Relaxed structures: R3m RbIO3(11-20) on F-43m SiC(100)

2 cells of RbIO3(11-20) on 6 of SiC(100), with [1-10-1] along [001]; the film is strained by +3.2% and −2.6% in the plane and −0.1% along its normal. The learned potential PET-MAD placed the film on the substrate, for up to three pairs of terminations. DFT then relaxed up to 6 Å on each side of the interface, with the rest of the substrate held and the rest of the film rigid, and the same atoms of each slab alone.

The interface (54 C, 12 I, 36 O, 12 Rb and 54 Si atoms), relaxed in r2SCAN+rVV10:
168
Lattice="3.0762 3.0762 0 -9.2285 9.2285 0 0 0 53.76" pbc="T T F"
C -1.539 3.111 7.39
C -4.616 6.187 7.39
C -7.692 9.264 7.39
Si -2.813 3.08 8.549
Si -0.267 3.081 8.548
Si -5.89 6.156 8.549
Si -3.343 6.157 8.548
Si -8.966 9.232 8.549
Si -6.419 9.233 8.548
C -0.004 1.541 9.598
C -3.08 4.617 9.598
C 0.003 4.617 9.599
C -6.156 7.693 9.598
C -3.073 7.693 9.599
C -6.149 10.769 9.599
Si 1.538 1.551 10.697
Si -1.538 4.627 10.697
Si 1.539 4.606 10.699
Si -4.614 7.704 10.697
Si -1.537 7.682 10.699
Si -4.614 10.758 10.699
C -1.54 3.078 11.771
C 1.538 3.078 11.777
C -4.616 6.154 11.771
C -1.538 6.154 11.777
C -7.692 9.23 11.771
C -4.614 9.23 11.777
Si 0 0 12.868
Si -3.076 3.077 12.868
Si -0.002 3.076 12.868
Si -6.152 6.153 12.868
Si -3.078 6.153 12.868
Si -6.154 9.229 12.868
C 0 1.538 13.947
C -3.076 4.614 13.947
C 0 4.614 13.947
C -6.152 7.69 13.947
C -3.076 7.69 13.947
C -6.152 10.767 13.947
Si -1.538 1.538 15.034
Si 1.538 1.538 15.034
Si -4.614 4.614 15.034
Si -1.538 4.614 15.034
Si -7.69 7.69 15.034
Si -4.614 7.69 15.034
C -1.538 3.076 16.122
C 1.538 3.076 16.122
C -4.614 6.152 16.122
C -1.538 6.152 16.122
C -7.69 9.229 16.122
C -4.614 9.229 16.122
Si 0 0 17.21
Si -3.076 3.076 17.21
Si 0 3.076 17.21
Si -6.152 6.152 17.21
Si -3.076 6.152 17.21
Si -6.152 9.229 17.21
C 0 1.538 18.297
C -3.076 4.614 18.297
C 0 4.614 18.297
C -6.152 7.69 18.297
C -3.076 7.69 18.297
C -6.152 10.767 18.297
Si -1.538 1.538 19.385
Si 1.538 1.538 19.385
Si -4.614 4.614 19.385
Si -1.538 4.614 19.385
Si -7.69 7.69 19.385
Si -4.614 7.69 19.385
C -1.538 3.076 20.472
C 1.538 3.076 20.472
C -4.614 6.152 20.472
C -1.538 6.152 20.472
C -7.69 9.229 20.472
C -4.614 9.229 20.472
Si -0.005 0.007 21.565
Si -0.001 3.082 21.569
Si -3.072 6.146 21.561
Si 0.004 6.146 21.567
Si -6.154 9.236 21.553
Si -3.076 9.22 21.552
C -6.157 7.687 22.617
C -3.073 7.683 22.648
C -6.155 10.771 22.649
C -0.014 1.547 22.658
C -3.058 4.607 22.654
C 0.003 4.615 22.673
Si 1.522 1.546 23.734
Si -4.592 4.6 23.725
Si -7.671 7.693 23.714
Si -4.643 7.681 23.704
Si -1.538 1.547 23.78
Si -1.532 4.608 23.774
C 1.535 3.068 24.844
C -4.61 6.152 24.783
C -1.52 6.158 24.849
C -7.687 9.22 24.8
C -4.629 9.219 24.782
C -1.538 3.09 24.904
Si -3.086 8.994 25.822
Si -3.079 6.245 25.892
Si -6.159 9.425 25.884
Si -6.135 12.213 25.915
Si 0.03 3.092 25.976
Si -0.016 6.151 25.997
O 0.014 4.619 26.722
C -6.128 7.621 26.942
C 0.146 1.474 26.961
C -3.108 4.701 27.06
O -6.018 7.543 28.144
I -4.146 5.334 28.712
I 0.155 1.405 28.941
O -3.162 6.862 29.008
O 1.287 2.824 29.33
O -7.978 9.248 29.403
Rb -0.685 4.817 29.455
Rb -5.17 9.636 29.521
O -3.499 4.365 30.145
O -1.425 2.509 31.193
O -5.932 7.171 31.174
Rb -3.009 7.338 32.236
Rb 1.463 2.834 32.474
I -2.242 3.487 32.475
O -1.164 4.966 32.471
I -6.788 8.111 32.458
O -5.76 9.625 32.48
O -1.515 2.594 33.873
O -6.129 7.208 33.873
O -3.826 4.907 34.372
O -8.44 9.521 34.372
I 0.002 1.278 35.702
O 0.959 2.833 35.702
Rb -0.869 5.164 35.704
I -4.612 5.892 35.702
O -3.655 7.447 35.702
Rb -5.483 9.778 35.704
O -3.822 4.901 37.026
O -8.436 9.515 37.026
O -1.519 2.6 37.525
O -6.133 7.214 37.525
Rb 1.439 2.857 38.857
I -2.305 3.585 38.855
O -1.348 5.14 38.855
Rb -3.176 7.471 38.857
I -6.919 8.199 38.855
O -5.962 9.754 38.855
O -1.515 2.594 40.178
O -6.129 7.208 40.178
O -3.826 4.907 40.677
O -8.44 9.521 40.677
I 0.012 1.257 42.03
O 1.12 2.726 42.024
Rb -0.906 5.135 42.016
I -4.602 5.871 42.03
O -3.494 7.34 42.024
Rb -5.52 9.749 42.016
O -3.895 5 43.478
O -8.509 9.614 43.478
O -1.678 2.722 43.625
O -6.292 7.336 43.625
Rb 1.536 2.761 45.148
Rb -3.078 7.376 45.148
O -1.124 4.973 45.218
O -5.738 9.588 45.218
I -2.119 3.426 45.253
I -6.734 8.04 45.253
O -1.111 2.347 46.304
O -5.725 6.961 46.304

The strained slab of R3m RbIO3(11-20) alone (12 I, 36 O and 12 Rb atoms), relaxed in r2SCAN+rVV10:
60
Lattice="3.0762 3.0762 0 -9.2285 9.2285 0 0 0 32" pbc="T T F"
O -3.389 4.603 7.01
O -8.003 9.216 7.01
I 0.236 1.064 8.053
O 1.243 2.59 8.084
Rb -0.728 5.004 8.14
I -4.378 5.679 8.053
O -3.371 7.205 8.084
Rb -5.342 9.618 8.14
O -3.931 4.979 9.663
O -8.545 9.592 9.663
O -1.543 2.625 9.811
O -6.157 7.239 9.811
Rb 1.462 2.764 11.285
I -2.239 3.491 11.252
O -1.131 4.942 11.251
Rb -3.152 7.38 11.286
I -6.853 8.106 11.252
O -5.746 9.556 11.251
O -1.467 2.537 12.596
O -6.081 7.151 12.596
O -3.778 4.85 13.094
O -8.392 9.464 13.094
I 0.05 1.221 14.425
O 1.007 2.776 14.425
Rb -0.82 5.107 14.427
I -4.564 5.835 14.425
O -3.607 7.39 14.425
Rb -5.435 9.722 14.427
O -3.774 4.844 15.748
O -8.388 9.458 15.748
O -1.471 2.543 16.247
O -6.085 7.157 16.247
Rb 1.487 2.8 17.579
I -2.257 3.528 17.577
O -1.3 5.083 17.577
Rb -3.128 7.414 17.579
I -6.871 8.143 17.577
O -5.914 9.697 17.577
O -1.467 2.537 18.901
O -6.081 7.151 18.901
O -3.778 4.85 19.399
O -8.392 9.464 19.399
O 1.168 2.669 20.746
Rb -0.858 5.078 20.738
O -3.446 7.283 20.746
Rb -5.472 9.692 20.738
I 0.06 1.2 20.753
I -4.554 5.814 20.753
O -3.847 4.943 22.201
O -8.461 9.557 22.201
O -1.63 2.665 22.347
O -6.244 7.279 22.347
Rb 1.584 2.704 23.87
O -1.076 4.917 23.941
Rb -3.03 7.319 23.87
O -5.69 9.531 23.941
I -2.071 3.369 23.975
I -6.686 7.983 23.975
O -1.063 2.29 25.026
O -5.677 6.904 25.026

The interface (54 C, 12 I, 36 O, 12 Rb and 54 Si atoms), relaxed in r2SCAN+rVV10:
168
Lattice="3.0762 3.0762 0 -9.2285 9.2285 0 0 0 53.76" pbc="T T F"
Si 1.528 1.548 6.993
Si -1.548 4.625 6.993
Si -4.624 7.701 6.993
C 1.538 2.413 8.636
C -1.538 3.746 8.632
C -1.538 5.489 8.636
C -4.614 6.822 8.632
C -4.614 8.565 8.636
C -7.69 9.898 8.632
Si 0 0.004 9.573
Si -3.076 3.081 9.573
Si -0.001 3.078 9.573
Si -6.152 6.157 9.573
Si -3.078 6.155 9.573
Si -6.154 9.231 9.573
C -0.082 1.541 10.678
C -3.158 4.617 10.678
C 0.082 4.617 10.677
C -6.234 7.693 10.678
C -2.994 7.693 10.677
C -6.071 10.769 10.677
Si 1.538 1.54 11.739
Si -1.539 4.617 11.739
Si -4.615 7.693 11.739
Si -1.538 1.54 11.81
Si -4.615 4.616 11.81
Si -7.691 7.692 11.81
C -1.538 3.093 12.859
C 1.538 3.063 12.86
C -1.538 6.139 12.86
C -4.615 6.169 12.859
C -7.691 9.245 12.859
C -4.615 9.216 12.86
Si 0 0 13.945
Si -3.076 3.076 13.945
Si 0 3.076 13.945
Si -6.152 6.152 13.945
Si -3.076 6.152 13.945
Si -6.152 9.229 13.945
C 0 1.538 15.033
C -3.076 4.614 15.033
C 0 4.614 15.033
C -6.152 7.69 15.033
C -3.076 7.69 15.033
C -6.152 10.767 15.033
Si -1.538 1.538 16.12
Si 1.538 1.538 16.12
Si -4.614 4.614 16.12
Si -1.538 4.614 16.12
Si -7.69 7.69 16.12
Si -4.614 7.69 16.12
C -1.538 3.076 17.208
C 1.538 3.076 17.208
C -4.614 6.152 17.208
C -1.538 6.152 17.208
C -7.69 9.229 17.208
C -4.614 9.229 17.208
Si 0 0 18.295
Si -3.076 3.076 18.295
Si 0 3.076 18.295
Si -6.152 6.152 18.295
Si -3.076 6.152 18.295
Si -6.152 9.229 18.295
C 0 1.538 19.383
C -3.076 4.614 19.383
C 0 4.614 19.383
C -6.152 7.69 19.383
C -3.076 7.69 19.383
C -6.152 10.767 19.383
Si -1.538 1.538 20.471
Si 1.538 1.538 20.471
Si -4.614 4.614 20.471
Si -1.538 4.614 20.471
Si -7.69 7.69 20.471
Si -4.614 7.69 20.471
C -1.531 3.072 21.554
C 1.529 3.078 21.565
C -1.546 6.144 21.554
C -4.604 6.16 21.555
C -7.681 9.222 21.564
C -4.62 9.233 21.556
Si -0.002 6.128 22.619
Si -6.148 6.184 22.625
Si -6.152 12.289 22.639
Si -0.007 3.079 22.668
Si -3.074 6.153 22.661
Si -6.145 9.217 22.674
C -0.009 1.516 23.717
C -3.08 4.533 23.71
C -3.059 7.767 23.696
C -6.143 10.766 23.744
C -0.022 4.649 23.772
C -6.133 7.663 23.781
Si -1.527 1.553 24.849
Si -4.543 7.724 24.85
Si -1.541 7.692 24.804
Si -7.702 10.728 24.819
Si -1.597 4.598 24.876
Si -4.617 10.741 24.893
C -3.935 6.133 25.719
C 1.431 3.063 25.835
C -2.231 6.174 25.752
C -1.339 3.073 25.919
C -7.715 9.228 25.919
C -4.655 9.203 25.977
Si -6.195 9.282 26.849
Si 0.073 2.902 26.988
Si -3.131 6.386 27.332
O 0.201 2.607 28.508
O -6.159 9.42 28.477
I -2.385 5.299 29.887
Rb -3.273 9.153 29.94
I -7.31 10.283 29.921
Rb 1.105 4.813 30.026
O -1.264 6.837 30.025
O -6.222 11.699 30.014
O -6.542 9.226 31.153
O -1.581 4.359 31.38
O 0.587 2.068 31.633
O -4.215 6.963 31.63
I -0.186 3.088 32.985
O 0.962 4.494 32.992
Rb -1.062 7.005 32.984
I -4.878 7.788 33.093
O -3.791 9.261 33.095
Rb -5.713 11.621 33.108
O 0.544 2.182 34.387
O -4.07 6.796 34.387
O -1.767 4.495 34.886
O -6.381 9.109 34.886
Rb 1.19 4.752 36.218
I -2.553 5.48 36.216
O -1.597 7.035 36.216
Rb -3.424 9.366 36.218
I -7.168 10.095 36.216
O -6.211 11.649 36.216
O -1.763 4.489 37.539
O -6.377 9.103 37.539
O 0.54 2.188 38.038
O -4.074 6.802 38.038
I -0.246 3.173 39.368
O 0.711 4.728 39.368
Rb -1.117 7.059 39.37
I -4.86 7.787 39.368
O -3.904 9.342 39.368
Rb -5.731 11.674 39.37
O 0.544 2.182 40.692
O -4.07 6.796 40.692
O -1.767 4.495 41.19
O -6.381 9.109 41.19
Rb 1.153 4.723 42.529
I -2.543 5.459 42.544
O -1.435 6.928 42.537
Rb -3.461 9.337 42.529
I -7.158 10.073 42.544
O -6.049 11.542 42.537
O -1.836 4.588 43.992
O -6.45 9.202 43.992
O 0.381 2.31 44.138
O -4.234 6.924 44.138
O 0.935 4.561 45.732
Rb -1.019 6.964 45.661
O -3.68 9.176 45.732
Rb -5.633 11.578 45.661
I -0.06 3.014 45.766
I -4.675 7.628 45.766
O 0.948 1.935 46.818
O -3.667 6.549 46.818
